Relaxed surfaces of LuNbSi (P4/nmm)

Miller indices refer to the conventional cell with roughly a = 4.0 Å, c = 7.6 Å. A slab's termination, or an adsorbate's site, needn't be the most stable one. Unless it was free, the lattice is the bulk crystal's, which may come from another functional.

A (102) slab (8 Lu, 8 Nb and 8 Si atoms, net moment 0.9 μB), relaxed in RPBE:
24
Lattice="3.9946 0 0 0 11.0486 0 0 0 27.6201" pbc="T T F"
Si 0.999 3.33 7.843
Lu 2.996 1.415 8.464
Nb 2.996 4.491 9.109
Si 0.999 0.363 10.378
Nb 0.999 3.083 10.518
Lu 0.999 6.311 10.891
Lu 2.996 9.397 11.115
Nb 2.996 1.598 11.794
Si 2.996 4.387 11.821
Nb 0.999 0.202 13.14
Si 0.999 8.518 13.08
Lu 0.999 3.494 13.763
Lu 2.996 6.543 13.857
Si 2.996 1.519 14.54
Nb 2.996 9.836 14.481
Si 0.999 5.65 15.799
Nb 0.999 8.439 15.826
Lu 0.999 0.64 16.505
Lu 2.996 3.726 16.729
Nb 2.996 6.955 17.102
Si 2.996 9.675 17.243
Nb 0.999 5.546 18.511
Lu 0.999 8.623 19.156
Si 2.996 6.707 19.777

A (102) slab with O added as an adsorbate (16 Lu, 16 Nb, 1 O and 16 Si atoms, net moment 0.8 μB), relaxed in RPBE with the first 24 atoms held:
49
Lattice="7.9892 0 0 0 11.0486 0 0 0 27.6201" pbc="T T F"
Si 0.999 3.33 6.593
Si 4.993 3.33 6.593
Lu 2.996 1.415 7.214
Lu 6.991 1.415 7.214
Nb 2.996 4.491 7.859
Nb 6.991 4.491 7.859
Si 0.999 0.363 9.128
Si 4.993 0.363 9.128
Nb 0.999 3.083 9.268
Nb 4.993 3.083 9.268
Lu 0.999 6.311 9.641
Lu 4.993 6.311 9.641
Lu 2.996 9.397 9.865
Lu 6.991 9.397 9.865
Nb 2.996 1.598 10.544
Nb 6.991 1.598 10.544
Si 2.996 4.387 10.571
Si 6.991 4.387 10.571
Si 0.999 8.518 11.83
Si 4.993 8.518 11.83
Nb 0.999 0.202 11.89
Nb 4.993 0.202 11.89
Lu 0.999 3.494 12.513
Lu 4.993 3.494 12.513
Lu 3.002 6.533 12.621
Lu 6.985 6.533 12.621
Nb 2.994 9.813 13.228
Nb 6.992 9.813 13.228
Si 2.996 1.496 13.282
Si 6.99 1.496 13.282
Si 4.993 5.593 14.587
Si 0.999 5.665 14.566
Nb 0.999 8.402 14.588
Nb 4.993 8.409 14.578
Lu 4.993 0.58 15.238
Lu 0.999 0.642 15.303
Lu 2.858 3.629 15.53
Lu 7.129 3.629 15.53
Nb 3.014 6.923 15.893
Nb 6.972 6.923 15.893
Si 2.991 9.651 15.987
Si 6.996 9.651 15.987
O 0.999 2.65 16.147
Nb 4.993 5.526 17.303
Nb 0.999 5.607 17.33
Lu 0.999 8.656 17.926
Lu 4.993 8.659 17.919
Si 3.006 6.768 18.567
Si 6.981 6.768 18.567
